Relaxed structures: amorphous Ge20Ga8Te56Se16

A learned potential made each cell by melting and quenching, and DFT then relaxed it at 0 K.

A cell of the glass, with its volume free (8 Ga, 20 Ge, 16 Se and 56 Te atoms), relaxed in r2SCAN+rVV10:
100
Lattice="14.9557 0 0 0 14.9557 0 0 0 14.9557" pbc="T T T"
Te 4.902 0.217 0.235
Te 9.489 5.51 0.155
Ga 11.869 6.457 0.562
Te 4.876 9.586 0.627
Ga 14.383 9.526 0.736
Ge 11.705 2.623 0.766
Ge 11.135 11.371 1.043
Te 5.837 6.423 1.065
Te 8.054 14.123 1.066
Te 6.143 3.635 1.167
Te 9.153 9.681 1.327
Te 1.182 7.835 1.908
Te 10.652 13.772 1.988
Te 1.94 2.866 2.055
Ge 2.64 10.216 2.11
Se 9.936 3.781 2.178
Se 13.085 10.885 2.302
Se 13.334 1.746 2.409
Se 2.128 13.63 2.574
Ge 4.398 14.238 2.659
Se 5.908 12.43 2.939
Ge 4.349 3.249 3.007
Te 12.308 6.967 3.115
Ge 10.194 8.549 3.376
Te 8.39 6.851 4.14
Ge 10.368 5.024 4.297
Te 4.161 9.044 4.314
Te 4.96 1.165 4.403
Te 9.595 1.156 4.486
Ge 12.246 1.574 4.496
Te 4.736 5.295 4.549
Te 0.432 11.006 4.839
Ga 1.909 13.255 4.938
Ga 5.131 11.358 5.018
Te 10.719 10.418 5.091
Te 12.858 3.871 5.636
Se 0.71 7.081 5.563
Te 8.755 3.429 5.79
Ga 1.998 9.085 5.829
Te 12.974 14.383 5.763
Te 0.601 0.226 6.139
Se 3.825 12.894 6.281
Te 6.998 13.915 6.309
Se 7.064 11.156 6.532
Ge 4.11 4.425 6.915
Se 11.557 7.05 6.918
Te 1.684 3.525 7.144
Te 7.407 8.413 7.096
Ge 10.077 8.896 7.086
Te 13.749 11.015 7.094
Te 9.639 14.013 7.231
Ge 1.515 6.082 7.517
Se 3.822 6.542 8.044
Te 5.891 2.97 8.14
Te 11.977 3.249 8.183
Te 2.762 9.648 8.222
Te 3.999 1.046 8.844
Ga 10.962 5.63 8.765
Ge 6.071 14.438 8.768
Ge 0.68 11.024 8.912
Te 8.357 5.408 8.957
Te 10.972 10.152 9.175
Se 0.124 6.771 9.285
Ge 9.532 12.349 9.342
Te 1.993 13.225 9.612
Te 0.131 0.244 9.65
Te 8.241 0.582 9.802
Te 7.187 8.882 9.848
Se 5.324 12.504 9.867
Ge 7.387 11.428 10.357
Te 11.454 13.765 10.46
Se 3.213 4.562 10.923
Te 14.232 10.242 10.91
Ge 0.942 5.398 11.056
Te 11.923 6.705 11.096
Se 14.517 3.503 11.333
Ge 8.737 4.735 11.426
Te 10.631 2.913 11.618
Te 3.621 9.794 11.556
Te 6.811 0.937 12.217
Te 0.065 14.211 12.288
Ga 12.625 4.472 12.416
Te 3.047 2.557 12.477
Te 6.465 4.112 12.544
Te 9.375 7.082 12.464
Ga 1.209 9.619 12.549
Te 7.419 11.251 12.983
Ge 11.053 14.064 13.047
Te 0.677 7.001 13.103
Te 6.104 6.869 13.245
Ge 4.827 11.104 13.43
Te 11.387 11.496 13.423
Te 13.099 0.708 13.58
Te 3.489 13.35 13.692
Te 9.053 0.906 13.996
Te 12.559 8.545 14.099
Se 0.956 10.962 14.528
Te 2.119 4.196 14.67
Se 13.231 4.526 14.828
Ge 3.114 7.224 14.876

A cell of the glass, with its volume free (8 Ga, 20 Ge, 16 Se and 56 Te atoms), relaxed in r2SCAN+rVV10:
100
Lattice="14.9295 0 0 0 14.9295 0 0 0 14.9295" pbc="T T T"
Ga 7.011 4.182 0.086
Te 11.452 11.549 0.112
Te 13.999 2.737 0.326
Te 4.524 14.001 0.297
Te 11.391 4.417 0.526
Te 2.908 4.495 0.522
Se 8.792 5.665 0.89
Te 3.811 10.76 0.878
Te 11.321 14.873 0.97
Se 5.184 7.053 1.067
Te 0.195 13.204 1.142
Ge 10.076 2.183 1.221
Te 7.179 13.938 1.184
Te 14.603 6.681 1.273
Te 8.154 9.829 1.573
Ge 0.626 4.338 1.839
Se 5.654 3.415 1.89
Ge 5.633 9.205 1.954
Te 13.835 9.916 2.933
Ga 5.585 5.604 2.958
Te 8.968 2.401 3.512
Te 12.856 0.476 3.672
Se 10.586 12.225 3.66
Ge 8.39 11.137 3.801
Te 6.889 13.352 3.876
Te 2.413 14.443 3.922
Se 7.622 6.297 3.974
Te 3.09 2.228 4.342
Te 0.591 3.536 4.336
Te 4.899 9.135 4.413
Ge 11.477 2.87 4.493
Te 13.177 5.805 4.577
Ge 11.952 10.486 4.625
Te 3.664 5.386 4.744
Ge 4.299 11.753 4.719
Te 14.824 8.235 4.899
Te 10.553 8.312 4.898
Te 1.745 10.98 5.928
Te 6.823 2.789 6.089
Ge 7.092 5.423 6.064
Te 8.559 9.798 6.069
Te 9.593 13.873 6.072
Ge 1.326 13.647 6.16
Te 13.949 0.187 6.265
Se 11.074 2.276 6.897
Te 12.827 11.054 7.042
Te 4.887 6.31 7.101
Te 5.817 11.596 7.058
Ge 11.971 13.469 7.108
Ge 13.736 5.783 7.211
Te 9.265 5.743 7.438
Se 1.03 6.644 7.368
Ge 8.975 3.181 7.555
Te 5.85 14.245 8.04
Te 2.521 2.434 8.132
Te 12.209 7.574 8.356
Ge 2.312 11.216 8.532
Te 13.755 3.577 8.613
Te 2.174 13.867 8.684
Te 8.622 14.344 8.722
Se 11.841 14.496 9.233
Te 4.574 10.149 9.316
Te 5.036 2.323 9.415
Ga 0.716 7.499 9.617
Se 0.542 10.024 9.73
Ge 1.154 3.775 9.889
Te 6.491 7.129 9.864
Te 8.621 8.932 9.905
Te 8.304 2.416 9.995
Te 2.498 5.919 10.733
Te 11.645 10.373 10.666
Te 13.385 6.942 10.752
Ge 7.5 4.871 10.936
Ga 11.57 12.892 10.993
Te 4.874 0.317 11.336
Te 12.091 2.232 11.847
Se 0.967 2.524 11.895
Se 9.645 5.599 11.864
Te 3.645 8.803 12.003
Ga 1.481 10.335 12.032
Ge 8.185 9.947 12.348
Se 13.613 13.638 12.339
Te 9.576 13.92 12.282
Se 2.595 12.424 12.422
Te 6.728 12.09 12.633
Ge 14.202 4.08 12.838
Te 5.664 4.692 12.841
Ge 10.589 10.068 13.048
Ga 10.288 3.578 13.076
Ge 4.387 11.033 13.236
Ga 11.724 0.08 13.297
Se 7.071 8.249 13.533
Se 14.615 9.838 13.513
Te 4.214 1.509 13.801
Te 1.232 6.151 13.831
Ga 9.064 6.988 13.833
Se 11.192 8.002 14
Te 8.36 2.072 14.122
Ge 13.826 11.996 14.112
Te 1.164 0.506 14.845

A cell of the glass, with its volume free (8 Ga, 20 Ge, 16 Se and 56 Te atoms), relaxed in r2SCAN+rVV10:
100
Lattice="14.8906 0 0 0 14.8906 0 0 0 14.8906" pbc="T T T"
Te 11.134 12.347 0.131
Te 6.641 3.309 0.54
Te 5.097 5.583 0.701
Te 12.824 7.153 0.765
Ge 0.115 8.613 0.807
Te 7.589 11.336 0.788
Ge 6.358 9.075 0.994
Se 8.45 0.451 1.246
Te 14.642 3.196 1.574
Te 2.492 2.755 1.788
Te 4.403 13.783 1.82
Te 11.168 9.078 1.963
Ge 2.357 11.721 2.142
Se 4.334 9.354 2.188
Te 7.282 6.903 2.282
Te 0.392 13.678 2.368
Ge 2.413 0.323 2.781
Te 10.204 3.699 2.822
Te 5.8 2.1 2.962
Te 10.483 12.394 3.057
Ga 9.727 1.138 3.196
Te 0.648 9.064 3.313
Te 13.177 10.612 3.541
Te 11.945 14.741 3.635
Te 3.533 5.718 3.765
Ga 5.167 7.797 3.836
Te 9.489 8.203 3.995
Te 14.13 2.318 4.238
Ge 6.119 4.483 4.167
Ga 5.119 12.976 4.289
Se 6.913 11.423 4.468
Ge 12.11 3.933 4.554
Se 3.121 11.559 4.604
Se 12.797 6.158 4.841
Ge 8.882 12.557 5.308
Te 8.392 0.305 5.447
Te 2.477 0.725 5.418
Te 5.403 0.306 5.706
Te 14.193 12.873 5.744
Ga 1.895 13.096 6.018
Te 6.002 8.29 6.244
Te 9.11 5.686 6.336
Te 2.481 6.017 6.345
Se 5.791 3.889 6.494
Te 11.031 3.064 6.806
Te 11.629 9.059 6.957
Ge 4.967 6.035 7.111
Ge 11.719 6.167 7.1
Te 13.265 1.514 7.273
Se 0.903 9.401 7.493
Se 3.281 12.601 7.926
Te 8.594 12.134 8.108
Te 13.219 12.452 8.337
Ge 13.667 9.867 8.399
Te 10.041 14.492 8.619
Te 14.269 3.947 8.808
Se 3.172 2.746 8.9
Te 8.749 4.721 8.975
Ga 2.181 10.782 8.985
Te 7.838 2.051 9.226
Ge 10.332 10.179 9.209
Se 0.513 0.058 9.302
Te 8.327 8.333 9.44
Te 5.36 6.045 9.721
Ge 1.06 2.26 9.871
Te 1.087 6.221 9.856
Te 4.3 9.59 10.014
Ge 3.189 4.735 10.184
Te 4.314 14.036 10.348
Te 12.027 2.064 10.682
Te 12.112 6.675 10.698
Te 13.497 9.026 10.916
Se 0.91 11.614 10.97
Ga 1.707 13.952 11.117
Ge 10.859 14.697 11.138
Te 6.117 2.74 11.452
Ge 9.733 7.496 11.465
Ge 4.889 11.648 11.502
Se 7.241 11.916 11.599
Te 12.302 12.712 11.797
Ge 1.196 2.568 12.326
Te 2.623 7.98 12.298
Te 8.644 5.295 12.411
Se 9.017 0.157 12.592
Te 5.387 0.426 12.69
Te 3.378 4.025 12.713
Ga 1.876 10.473 12.934
Te 10.258 9.52 12.978
Ga 12.112 2.878 13.129
Te 14.348 4.251 13.215
Ge 7.796 10.324 13.285
Te 1.366 0.222 13.443
Te 6.179 8.305 13.384
Se 3.846 11.687 13.629
Ge 13.541 13.658 14.153
Te 10.367 4.445 14.371
Se 14.875 10.624 14.415
Ge 10.163 14.756 14.632
Se 12.296 1.006 14.772
Te 1.83 6.913 14.775

A cell of the glass, with its volume free (8 Ga, 20 Ge, 16 Se and 56 Te atoms), relaxed in r2SCAN+rVV10:
100
Lattice="15.0073 0 0 0 15.0073 0 0 0 15.0073" pbc="T T T"
Se 2.008 6.662 0.243
Te 8.239 15 0.184
Ga 1.463 8.996 0.395
Se 13.699 5.425 0.476
Te 6.316 7.815 0.628
Te 4.97 12.085 0.625
Te 10.009 3.596 0.71
Te 12.27 14.263 0.681
Te 3.065 0.962 1.166
Te 9.713 12.83 1.277
Te 14.074 9.302 1.392
Ge 12.476 3.764 1.592
Te 10.66 7.537 1.688
Se 0.865 12.66 1.728
Te 13.997 1.574 1.887
Ge 3.106 13.472 1.95
Se 3.171 9.828 2.057
Ge 1.341 6.141 2.479
Ge 4.5 7.878 2.472
Te 9.087 5.376 2.594
Se 6.822 3.038 2.836
Ge 8.681 1.315 3.203
Se 3.502 6.063 3.604
Te 12.165 0.53 3.723
Te 14.878 8.007 3.682
Te 7.901 10.297 3.679
Te 6.936 14.283 3.658
Te 3.078 2.233 3.817
Ga 10.134 8.848 3.867
Ge 0.251 4.23 3.997
Te 12.523 4.876 4.021
Ge 1.621 10.884 4.019
Te 11.792 10.871 4.178
Se 3.516 12.735 4.217
Te 6.329 8.229 4.493
Ge 5.514 2.632 4.745
Se 0.521 14.777 5.067
Ge 11.666 2.618 5.248
Ge 0.47 2.186 5.648
Se 10.058 7.267 5.724
Te 9.212 2.121 5.849
Ge 3.038 14.868 5.793
Se 0.886 5.599 5.936
Se 2.731 9.324 5.867
Te 6.265 0.439 6.071
Te 5.543 4.698 6.345
Se 14.809 11.327 6.292
Ge 5.023 9.511 6.485
Te 10.663 11.247 6.673
Te 5.848 11.974 6.852
Ga 14.454 13.615 6.942
Te 11.903 14.33 6.946
Ge 11.066 8.758 7.249
Te 13.379 2.359 7.292
Te 13.749 5.362 7.404
Ga 1.763 10.821 7.576
Te 13.568 8.297 7.668
Te 2.063 1.929 7.755
Ge 4.157 3.481 8.148
Te 2.926 13.142 8.16
Te 5.407 7.951 8.52
Te 5.51 1.494 9.195
Se 11.09 4.704 9.242
Te 0.495 13.996 9.294
Te 6.846 11.645 9.43
Te 9.603 8.716 9.501
Se 1.549 9.348 9.487
Te 11.669 13.999 9.704
Te 3.124 4.948 9.989
Te 12.964 11.589 10.056
Ge 3.8 9.14 10.187
Se 7.077 5.309 10.278
Ga 11.076 6.733 10.517
Ga 6.954 2.982 10.83
Te 13.337 8.137 10.949
Se 9.079 1.928 11.114
Te 4.647 11.469 11.102
Ge 3.04 2.594 11.327
Ge 10.937 10.408 11.26
Ge 10.564 3.747 11.406
Te 14.988 5.999 11.586
Ge 6.289 6.338 12.238
Te 3.813 7.447 12.243
Te 9.158 12.09 12.219
Te 7.503 8.63 12.433
Te 10.306 5.925 12.837
Te 12.304 2.413 12.909
Te 5.371 2.574 12.895
Te 0.084 0.898 13.031
Te 1.601 10.307 13.182
Ga 13.917 4.427 13.327
Te 11.909 9.096 13.304
Te 13.389 13.089 13.423
Te 1.461 3.346 13.525
Te 2.492 14.475 13.521
Ge 5.19 9.473 13.666
Te 6.172 13.791 13.857
Ga 0.836 12.506 14.331
Te 5.921 4.916 14.42
Te 8.918 10.671 14.604

A cell of the glass, with its volume free (8 Ga, 20 Ge, 16 Se and 56 Te atoms), relaxed in r2SCAN+rVV10:
100
Lattice="14.9225 0 0 0 14.9225 0 0 0 14.9225" pbc="T T T"
Te 4.313 4.029 0.042
Te 12.458 4.016 0.195
Te 4.67 12.42 0.178
Te 0.661 9.803 1.012
Te 8.837 6.326 1.093
Te 1.385 1.348 1.195
Te 4.649 9.84 1.161
Ge 8.498 14.284 1.697
Ge 11.32 5.708 1.826
Se 12.485 7.802 1.911
Ge 4.199 0.661 2.144
Te 10.006 12.175 2.222
Se 9.709 1.374 2.285
Te 13.36 0.139 2.448
Te 0.251 5.595 2.582
Te 4.56 3.269 2.919
Ga 1.406 7.916 2.864
Te 3.994 7.303 2.976
Te 0.504 13.301 3.016
Te 9.57 8.471 3.24
Te 1.688 2.737 3.556
Te 6.684 14.426 3.62
Ge 11.807 13.364 3.723
Te 7.099 9.798 3.781
Te 13.457 11.369 4.022
Te 7.02 4.977 4.142
Te 11.214 4.832 4.393
Ge 8.75 0.981 4.475
Te 4.501 11.545 4.507
Te 13.689 2.724 4.777
Ge 9.126 6.424 4.849
Ge 3.624 9.088 4.873
Se 1.272 8.962 5.048
Ge 8.904 11.99 5.012
Te 3.38 0.964 5.078
Ge 14.666 5.112 5.078
Te 11.027 10.27 5.779
Te 7.586 2.963 5.91
Te 10.531 14.348 5.89
Te 1.478 13.973 6.003
Se 1.884 4.832 6.381
Ge 7.166 9.154 6.374
Se 13.695 6.847 6.458
Se 8.729 7.468 6.999
Ga 5.282 12.064 7.014
Te 4.779 8.206 7.067
Te 14.808 11.426 7.251
Se 7.56 11.255 7.451
Ge 0.646 2.842 7.644
Te 10.731 4.249 7.634
Se 5.345 14.372 7.596
Te 12.094 11.943 7.775
Ga 0.673 6.289 7.936
Ge 2.998 14.59 8.133
Ga 12.681 5.676 8.474
Te 3.75 10.631 8.554
Te 3.055 2.199 8.979
Se 1.576 8.097 9.135
Te 7.291 2.463 9.315
Se 14.682 4.54 9.398
Te 9.591 14.325 9.457
Se 12.477 7.783 9.57
Ge 0.268 12.256 9.723
Te 14.116 14.655 9.672
Te 8.771 4.742 9.822
Te 9.891 10.167 10.182
Te 2.808 12.896 10.182
Se 6.578 8.303 10.288
Ga 14.549 8.514 10.484
Te 3.284 5.939 10.579
Ge 8.518 0.993 11.216
Se 6.358 12.354 11.189
Ga 7.59 10.263 11.348
Te 10.672 12.552 11.307
Te 10.94 2.555 11.394
Se 14.354 10.772 11.356
Ga 2.656 2.116 11.611
Ge 4.741 7.859 11.701
Te 4.614 3.899 11.994
Ge 14.334 0.422 12.205
Te 3.083 9.837 12.176
Ge 7.652 5.752 12.313
Te 10.194 6.834 12.338
Se 0.416 2.57 12.385
Te 3.687 14.907 12.774
Te 14.432 6.97 12.863
Te 11.883 0.542 13.161
Ge 10.667 4.437 13.28
Ge 6.757 12.269 13.501
Te 11.844 10.356 13.746
Se 7.887 10.248 13.784
Te 0.507 13.546 13.763
Te 5.935 7.146 13.884
Te 8.205 14.474 14
Te 1.898 6.337 14.25
Te 8.315 3.983 14.376
Te 5.433 1.48 14.452
Ge 2.686 8.862 14.533
Ga 13.467 8.597 14.759
Te 12.954 12.64 14.87

A cell of the glass, with its volume free (8 Ga, 20 Ge, 16 Se and 56 Te atoms), relaxed in r2SCAN+rVV10:
100
Lattice="14.9352 0 0 0 14.9352 0 0 0 14.9352" pbc="T T T"
Ga 4.46 7.778 0.033
Ge 8.91 14.586 0.193
Ge 8.253 6.759 0.32
Te 14.138 7.754 0.558
Te 6.814 4.684 0.911
Te 13.352 4.756 0.931
Ge 8.261 9.952 0.928
Te 11.167 2.702 1.077
Te 13.196 13.478 1.109
Te 4.014 12.172 1.261
Ge 11.488 8.014 1.577
Ge 11.463 11.676 1.81
Se 8.69 8.026 2.345
Se 9.654 13.217 2.4
Te 6.005 13.783 2.437
Te 4.487 8.042 2.585
Ge 7.685 11.827 2.551
Te 3.785 5.415 2.925
Te 3.683 1.773 3.183
Te 10.01 4.237 3.178
Te 8.09 1.673 3.301
Te 14.503 1.856 3.259
Te 1.057 5.336 3.328
Te 12.123 6.15 3.508
Se 0.869 9.303 3.479
Ge 14.05 14.265 3.462
Te 11.91 9.917 3.552
Te 1.524 13.4 3.981
Te 5.871 2.798 4.587
Ga 1.63 1.142 4.727
Te 7.464 10.391 4.699
Ga 1.085 7.429 4.926
Te 10.25 0.654 5.015
Ga 1.481 10.945 5.053
Se 3.78 10.606 5.504
Te 12.631 13.754 5.62
Te 11.214 3.148 5.798
Te 7.448 5.659 5.874
Te 8.092 12.567 6.276
Te 5.814 14.055 6.303
Te 13.934 6.989 6.612
Se 2.863 7.397 6.561
Se 14.545 11.052 6.632
Te 0.011 4.152 6.935
Te 10.419 9.776 6.939
Se 3.904 3.593 6.952
Se 1.161 1.506 7.081
Ge 4.368 12.079 7.265
Te 6.164 8.413 7.382
Ga 14.06 0.161 7.486
Ge 2.331 5.298 7.528
Ga 5.992 4.49 7.729
Te 9.709 6.061 7.7
Ge 14.389 9.152 8.129
Se 2.656 13.359 8.233
Te 12.399 2.05 8.345
Ge 8.599 8.412 8.268
Te 7.733 2.498 8.419
Ga 0.744 12.013 8.638
Ge 12.071 9.393 8.926
Te 5.565 10.632 9.067
Se 14.218 13.723 9.435
Te 10.628 0.208 9.481
Ga 8.97 4.471 9.751
Se 0.923 9.892 9.829
Ge 5.631 5.23 10.021
Te 11.823 7.017 9.988
Te 1.774 5.534 10.059
Te 9.044 11.373 10.13
Te 5.662 14.22 10.406
Ge 6.384 1.757 10.595
Se 8.402 8.942 10.61
Te 3.955 7.083 10.692
Te 11.742 11.193 10.812
Se 4.58 3.206 10.897
Se 10.999 4.017 10.946
Se 1.667 1.222 11.312
Se 7.6 5.685 11.264
Ge 10.514 1.814 11.564
Ge 8.199 13.962 11.574
Te 3.269 12.535 12.177
Ge 0.754 14.092 12.276
Ge 11.031 8.287 12.427
Te 8.12 1.733 12.711
Te 13.695 7.892 12.806
Te 14.092 4.01 13.23
Te 12.352 1.125 13.284
Te 2.499 8.565 13.409
Te 10.851 13.646 13.446
Ge 2.37 1.772 13.494
Te 7.31 12.719 13.805
Te 4.966 5.391 13.903
Te 6.902 8.677 13.946
Te 1.868 4.331 13.975
Te 10.5 6.13 14.146
Te 1.755 11.111 14.12
Ge 4.763 13.552 14.114
Te 4.893 1.242 14.203
Te 10.537 10.437 14.587
Te 1.102 0.039 14.894
